Relaxed structures: P-3m1 BaMg2As2(0001) on Fd-3m La2Hf2O7(110)

10 cells of BaMg2As2(0001) on 2 of La2Hf2O7(110), with [1-100] along [1-10]; the film is strained by −1.9% and −3.9% in the plane and +1.8% along its normal. The learned potential PET-MAD placed the film on the substrate, for up to three pairs of terminations. DFT then relaxed up to 6 Å on each side of the interface, with the rest of the substrate held and the rest of the film rigid, and the same atoms of each slab alone.

The interface (60 As, 30 Ba, 40 Hf, 40 La, 60 Mg and 140 O atoms), relaxed in r2SCAN+rVV10:
370
Lattice="7.5917 0 0 0 21.4725 0 0 0 56" pbc="T T F"
O 1.687 8.109 6.613
O 5.905 8.106 6.618
O 1.687 18.846 6.613
O 5.905 18.842 6.618
La 3.79 9.571 6.823
La 3.79 20.307 6.823
Hf 7.59 9.229 6.957
Hf 7.59 19.966 6.957
O 1.476 0.012 7.174
O 6.118 0.011 7.172
O 1.476 10.748 7.174
O 6.118 10.747 7.172
O 3.797 0.723 8.451
O 3.797 11.459 8.451
La 1.924 6.697 8.584
La 5.668 6.697 8.583
O 3.793 8.301 8.64
La 1.924 17.433 8.584
La 5.668 17.433 8.583
O 3.793 19.037 8.64
O 0 2.124 8.704
O 3.796 5.185 8.694
O 0.001 5.505 8.721
O 0 12.86 8.704
O 3.796 15.921 8.694
O 0.001 16.241 8.721
Hf 1.805 1.203 8.774
Hf 5.788 1.2 8.774
O 0.002 8.545 8.768
Hf 1.805 11.939 8.774
Hf 5.788 11.936 8.774
O 0.002 19.281 8.768
O 2.256 2.701 10.139
O 5.335 2.703 10.136
O 2.256 13.437 10.139
O 5.335 13.439 10.136
O 1.581 10.7 10.276
O 6.01 10.699 10.278
O 1.581 21.436 10.276
O 6.01 21.435 10.278
La 7.59 4.045 10.439
La 7.59 14.781 10.439
Hf 3.795 4.097 10.465
Hf 3.795 14.834 10.465
Hf 0 9.323 10.666
La 3.795 9.255 10.68
La 3.795 19.992 10.68
Hf 0 20.06 10.666
O 6.014 8.072 10.95
O 6.014 18.808 10.95
O 2.236 5.364 10.962
O 5.355 5.362 10.964
O 1.579 8.074 10.952
O 2.236 16.1 10.962
O 5.355 16.099 10.964
O 1.579 18.81 10.952
O 3.796 0 12.485
La 1.898 1.342 12.485
La 5.694 1.342 12.485
O 0 2.684 12.485
O 3.796 3.165 12.485
O 0 5.849 12.485
Hf 1.898 6.71 12.485
Hf 5.694 6.71 12.485
O 3.796 7.572 12.485
O 0 10.256 12.485
O 3.796 10.736 12.485
La 1.898 12.078 12.485
La 5.694 12.078 12.485
O 0 13.42 12.485
O 3.796 13.901 12.485
O 0 16.585 12.485
Hf 1.898 17.446 12.485
Hf 5.694 17.446 12.485
O 3.796 18.308 12.485
O 0 20.992 12.485
O 2.238 5.368 14.043
O 5.354 5.368 14.043
O 1.558 8.052 14.043
O 6.034 8.052 14.043
O 2.238 16.104 14.043
O 5.354 16.104 14.043
O 1.558 18.788 14.043
O 6.034 18.788 14.043
La 0 4.026 14.383
Hf 3.796 4.026 14.383
Hf 0 9.394 14.383
La 3.796 9.394 14.383
La 0 14.762 14.383
Hf 3.796 14.762 14.383
Hf 0 20.131 14.383
La 3.796 20.131 14.383
O 1.558 0 14.723
O 6.034 0 14.723
O 2.238 2.684 14.723
O 5.354 2.684 14.723
O 1.558 10.736 14.723
O 6.034 10.736 14.723
O 2.238 13.42 14.723
O 5.354 13.42 14.723
O 3.796 0.481 16.281
Hf 1.898 1.342 16.281
Hf 5.694 1.342 16.281
O 0 2.203 16.281
O 3.796 4.887 16.281
O 0 5.368 16.281
La 1.898 6.71 16.281
La 5.694 6.71 16.281
O 3.796 8.052 16.281
O 0 8.533 16.281
O 3.796 11.217 16.281
Hf 1.898 12.078 16.281
Hf 5.694 12.078 16.281
O 0 12.94 16.281
O 3.796 15.624 16.281
O 0 16.104 16.281
La 1.898 17.446 16.281
La 5.694 17.446 16.281
O 3.796 18.788 16.281
O 0 19.269 16.281
O 1.558 0 17.839
O 6.034 0 17.839
O 2.238 2.684 17.839
O 5.354 2.684 17.839
O 1.558 10.736 17.839
O 6.034 10.736 17.839
O 2.238 13.42 17.839
O 5.354 13.42 17.839
La 0 4.026 18.179
Hf 3.796 4.026 18.179
Hf 0 9.394 18.179
La 3.796 9.394 18.179
La 0 14.762 18.179
Hf 3.796 14.762 18.179
Hf 0 20.131 18.179
La 3.796 20.131 18.179
O 2.238 5.368 18.519
O 5.354 5.368 18.519
O 1.558 8.052 18.519
O 6.034 8.052 18.519
O 2.238 16.104 18.519
O 5.354 16.104 18.519
O 1.558 18.788 18.519
O 6.034 18.788 18.519
O 7.59 5.878 20.03
La 1.926 12.158 20.041
O 0.003 16.602 20.037
O 3.789 0.036 20.062
La 1.917 1.413 20.065
La 5.661 1.435 20.073
O 0.007 2.723 20.128
O 3.783 3.177 20.116
Hf 1.884 6.66 20.076
Hf 5.705 6.665 20.07
O 3.791 7.565 20.086
O 7.554 10.273 20.085
O 3.802 10.749 20.073
La 5.666 12.145 20.061
O 7.581 13.443 20.098
O 3.815 13.907 20.097
Hf 1.889 17.405 20.059
Hf 5.71 17.401 20.066
O 3.803 18.305 20.065
O 0.031 21.006 20.096
O 2.217 5.318 21.592
O 5.373 5.341 21.604
O 1.55 8.029 21.649
O 6.035 8.051 21.613
O 2.251 16.097 21.592
O 5.363 16.067 21.59
O 1.561 18.794 21.592
O 6.044 18.77 21.622
La 3.81 19.977 21.84
La 3.791 9.243 21.867
Hf 7.59 9.335 21.914
Hf 0.001 20.057 21.929
Hf 3.801 4.116 22.144
Hf 3.8 14.833 22.114
La 7.56 14.765 22.135
La 0.009 4.03 22.186
O 1.622 10.718 22.216
O 2.192 13.478 22.316
O 5.974 21.439 22.264
O 5.359 2.718 22.416
O 5.982 10.691 22.385
O 5.33 13.416 22.434
O 1.599 21.424 22.397
O 2.276 2.69 22.506
Hf 1.788 12.003 23.683
Hf 1.819 1.229 23.849
Hf 5.796 1.206 23.767
O 3.778 5.236 23.849
O 7.565 8.645 23.847
Hf 5.752 11.977 23.833
O 7.573 16.229 23.822
La 1.932 17.427 23.847
O 3.832 18.97 23.845
O 0.027 19.282 23.841
O 0.01 2.124 23.903
O 0.028 5.534 23.853
La 5.683 6.755 23.926
O 7.561 12.887 23.886
O 3.823 15.875 23.862
La 1.927 6.753 23.977
O 3.784 8.332 23.951
La 5.674 17.437 23.958
O 3.75 11.689 24.147
O 3.815 0.836 24.195
O 1.393 10.74 25.179
O 6.216 21.413 25.27
O 1.544 0.023 25.615
O 5.964 10.766 25.586
Hf 7.538 9.291 25.728
Hf 0.054 19.93 25.736
La 3.902 20.381 25.709
La 3.526 9.796 25.768
O 1.682 18.574 25.886
O 6.146 7.812 26
O 5.892 18.879 26.029
O 1.674 8.207 26.051
Mg 1.69 17.571 27.626
Mg 1.627 0.443 27.67
Mg 5.684 6.86 27.691
Mg 5.749 11.13 27.667
Mg 1.608 13.035 27.803
Mg 5.476 2.345 27.868
Mg 5.448 15.223 27.894
Mg 1.683 4.504 27.991
Mg 1.826 8.31 28.028
Mg 5.646 19.127 27.999
As 4.25 4.582 28.321
As 4.167 13.033 28.346
As 0.546 10.707 28.445
As 0.405 15.264 28.415
As 4.199 0.116 28.487
As 0.365 2.399 28.634
As 4.293 8.9 28.647
As 0.444 19.682 28.637
As 4.111 17.279 28.71
As 0.398 6.503 28.942
Ba 2.92 2.333 30.747
Ba 2.948 10.911 30.741
Ba 6.72 13.036 30.742
Ba 2.884 15.173 30.75
Ba 6.709 0.207 30.783
Ba 6.652 4.445 30.813
Ba 3.02 6.589 30.82
Ba 6.747 8.771 30.8
Ba 6.767 17.332 30.807
Ba 2.934 19.518 30.759
As 1.657 0.17 32.934
As 5.453 2.317 32.934
As 1.657 4.465 32.934
As 5.453 6.612 32.934
As 1.657 8.759 32.934
As 5.453 10.906 32.934
As 1.657 13.054 32.934
As 5.453 15.201 32.934
As 1.657 17.348 32.934
As 5.453 19.495 32.934
Mg 4.173 0.169 33.754
Mg 0.377 2.316 33.754
Mg 4.173 4.463 33.754
Mg 0.377 6.611 33.754
Mg 4.173 8.758 33.754
Mg 0.377 10.905 33.754
Mg 4.173 13.053 33.754
Mg 0.377 15.2 33.754
Mg 4.173 17.347 33.754
Mg 0.377 19.494 33.754
Mg 1.666 0.169 35.656
Mg 5.462 2.316 35.656
Mg 1.666 4.463 35.656
Mg 5.462 6.611 35.656
Mg 1.666 8.758 35.656
Mg 5.462 10.905 35.656
Mg 1.666 13.052 35.656
Mg 5.462 15.2 35.656
Mg 1.666 17.347 35.656
Mg 5.462 19.494 35.656
As 4.184 0.169 36.475
As 0.388 2.317 36.475
As 4.184 4.464 36.475
As 0.388 6.611 36.475
As 4.184 8.758 36.475
As 0.388 10.906 36.475
As 4.184 13.053 36.475
As 0.388 15.2 36.475
As 4.184 17.347 36.475
As 0.388 19.495 36.475
Ba 6.716 0.17 38.639
Ba 2.921 2.317 38.639
Ba 6.716 4.464 38.639
Ba 2.921 6.612 38.639
Ba 6.716 8.759 38.639
Ba 2.921 10.906 38.639
Ba 6.716 13.053 38.639
Ba 2.921 15.201 38.639
Ba 6.716 17.348 38.639
Ba 2.921 19.495 38.639
As 1.657 0.17 40.804
As 5.453 2.317 40.804
As 1.657 4.465 40.804
As 5.453 6.612 40.804
As 1.657 8.759 40.804
As 5.453 10.906 40.804
As 1.657 13.054 40.804
As 5.453 15.201 40.804
As 1.657 17.348 40.804
As 5.453 19.495 40.804
Mg 4.173 0.169 41.623
Mg 0.377 2.316 41.623
Mg 4.173 4.463 41.623
Mg 0.377 6.611 41.623
Mg 4.173 8.758 41.623
Mg 0.377 10.905 41.623
Mg 4.173 13.053 41.623
Mg 0.377 15.2 41.623
Mg 4.173 17.347 41.623
Mg 0.377 19.494 41.623
Mg 1.666 0.169 43.525
Mg 5.462 2.316 43.525
Mg 1.666 4.463 43.525
Mg 5.462 6.611 43.525
Mg 1.666 8.758 43.525
Mg 5.462 10.905 43.525
Mg 1.666 13.052 43.525
Mg 5.462 15.2 43.525
Mg 1.666 17.347 43.525
Mg 5.462 19.494 43.525
As 4.184 0.169 44.345
As 0.388 2.317 44.345
As 4.184 4.464 44.345
As 0.388 6.611 44.345
As 4.184 8.758 44.345
As 0.388 10.906 44.345
As 4.184 13.053 44.345
As 0.388 15.2 44.345
As 4.184 17.347 44.345
As 0.388 19.495 44.345
Ba 6.708 0.173 46.496
Ba 2.912 2.32 46.496
Ba 6.708 4.468 46.496
Ba 2.912 6.615 46.496
Ba 6.708 8.762 46.496
Ba 2.912 10.909 46.496
Ba 6.708 13.057 46.496
Ba 2.912 15.204 46.496
Ba 6.708 17.351 46.496
Ba 2.912 19.498 46.496
As 1.638 0.167 48.727
As 5.434 2.314 48.727
As 1.638 4.462 48.727
As 5.434 6.609 48.727
As 1.638 8.756 48.727
As 5.434 10.903 48.727
As 1.638 13.051 48.727
As 5.434 15.198 48.727
As 1.638 17.345 48.727
As 5.434 19.492 48.727
Mg 4.153 0.167 49.367
Mg 0.357 2.315 49.367
Mg 4.153 4.462 49.367
Mg 0.357 6.609 49.367
Mg 4.153 8.756 49.367
Mg 0.357 10.904 49.367
Mg 4.153 13.051 49.367
Mg 0.357 15.198 49.367
Mg 4.153 17.345 49.367
Mg 0.357 19.493 49.367

The strained slab of P-3m1 BaMg2As2(0001) alone (60 As, 30 Ba and 60 Mg atoms), relaxed in r2SCAN+rVV10:
150
Lattice="7.5917 0 0 0 21.4725 0 0 0 34.56" pbc="T T F"
Mg 1.685 0.172 6.554
Mg 5.481 2.32 6.553
Mg 1.685 4.466 6.554
Mg 5.48 6.615 6.554
Mg 1.685 8.76 6.553
Mg 5.48 10.909 6.553
Mg 1.685 13.056 6.554
Mg 5.481 15.203 6.554
Mg 1.684 17.35 6.555
Mg 5.482 19.496 6.552
As 4.201 0.17 7.196
As 0.406 2.317 7.196
As 4.202 4.464 7.195
As 0.406 6.612 7.198
As 4.2 8.759 7.195
As 0.405 10.906 7.195
As 4.202 13.053 7.197
As 0.406 15.201 7.196
As 4.202 17.348 7.197
As 0.405 19.495 7.195
Ba 6.728 0.174 9.424
Ba 2.932 2.321 9.424
Ba 6.729 4.469 9.423
Ba 2.933 6.615 9.425
Ba 6.728 8.763 9.424
Ba 2.932 10.91 9.422
Ba 6.729 13.057 9.425
Ba 2.933 15.205 9.424
Ba 6.729 17.352 9.425
Ba 2.932 19.499 9.423
As 1.657 0.175 11.575
As 5.452 2.322 11.575
As 1.657 4.469 11.575
As 5.452 6.617 11.575
As 1.657 8.764 11.575
As 5.452 10.911 11.575
As 1.657 13.059 11.575
As 5.452 15.206 11.575
As 1.657 17.353 11.575
As 5.452 19.5 11.575
Mg 4.173 0.174 12.394
Mg 0.377 2.321 12.394
Mg 4.173 4.468 12.394
Mg 0.377 6.616 12.394
Mg 4.173 8.763 12.394
Mg 0.377 10.91 12.394
Mg 4.173 13.057 12.394
Mg 0.377 15.205 12.394
Mg 4.173 17.352 12.394
Mg 0.377 19.499 12.394
Mg 1.665 0.174 14.296
Mg 5.461 2.321 14.296
Mg 1.665 4.468 14.296
Mg 5.461 6.615 14.296
Mg 1.665 8.763 14.296
Mg 5.461 10.91 14.296
Mg 1.665 13.057 14.296
Mg 5.461 15.204 14.296
Mg 1.665 17.352 14.296
Mg 5.461 19.499 14.296
As 4.184 0.174 15.115
As 0.388 2.321 15.115
As 4.184 4.469 15.115
As 0.388 6.616 15.115
As 4.184 8.763 15.115
As 0.388 10.911 15.115
As 4.184 13.058 15.115
As 0.388 15.205 15.115
As 4.184 17.352 15.115
As 0.388 19.5 15.115
Ba 6.716 0.175 17.28
Ba 2.92 2.322 17.28
Ba 6.716 4.469 17.28
Ba 2.92 6.617 17.28
Ba 6.716 8.764 17.28
Ba 2.92 10.911 17.28
Ba 6.716 13.058 17.28
Ba 2.92 15.206 17.28
Ba 6.716 17.353 17.28
Ba 2.92 19.5 17.28
As 1.657 0.175 19.444
As 5.452 2.322 19.444
As 1.657 4.469 19.444
As 5.452 6.617 19.444
As 1.657 8.764 19.444
As 5.452 10.911 19.444
As 1.657 13.059 19.444
As 5.452 15.206 19.444
As 1.657 17.353 19.444
As 5.452 19.5 19.444
Mg 4.173 0.174 20.263
Mg 0.377 2.321 20.263
Mg 4.173 4.468 20.263
Mg 0.377 6.616 20.263
Mg 4.173 8.763 20.263
Mg 0.377 10.91 20.263
Mg 4.173 13.057 20.263
Mg 0.377 15.205 20.263
Mg 4.173 17.352 20.263
Mg 0.377 19.499 20.263
Mg 1.665 0.174 22.165
Mg 5.461 2.321 22.165
Mg 1.665 4.468 22.165
Mg 5.461 6.615 22.165
Mg 1.665 8.763 22.165
Mg 5.461 10.91 22.165
Mg 1.665 13.057 22.165
Mg 5.461 15.204 22.165
Mg 1.665 17.352 22.165
Mg 5.461 19.499 22.165
As 4.184 0.174 22.985
As 0.388 2.321 22.985
As 4.184 4.469 22.985
As 0.388 6.616 22.985
As 4.184 8.763 22.985
As 0.388 10.911 22.985
As 4.184 13.058 22.985
As 0.388 15.205 22.985
As 4.184 17.352 22.985
As 0.388 19.5 22.985
Ba 6.707 0.178 25.137
Ba 2.912 2.325 25.137
Ba 6.707 4.473 25.137
Ba 2.912 6.62 25.137
Ba 6.707 8.767 25.137
Ba 2.912 10.914 25.137
Ba 6.707 13.062 25.137
Ba 2.912 15.209 25.137
Ba 6.707 17.356 25.137
Ba 2.912 19.503 25.137
As 1.638 0.172 27.367
As 5.434 2.319 27.367
As 1.638 4.467 27.367
As 5.434 6.614 27.367
As 1.638 8.761 27.367
As 5.434 10.908 27.367
As 1.638 13.056 27.367
As 5.434 15.203 27.367
As 1.638 17.35 27.367
As 5.434 19.497 27.367
Mg 4.152 0.172 28.007
Mg 0.357 2.32 28.007
Mg 4.152 4.467 28.007
Mg 0.357 6.614 28.007
Mg 4.152 8.761 28.007
Mg 0.357 10.909 28.007
Mg 4.152 13.056 28.007
Mg 0.357 15.203 28.007
Mg 4.152 17.35 28.007
Mg 0.357 19.498 28.007
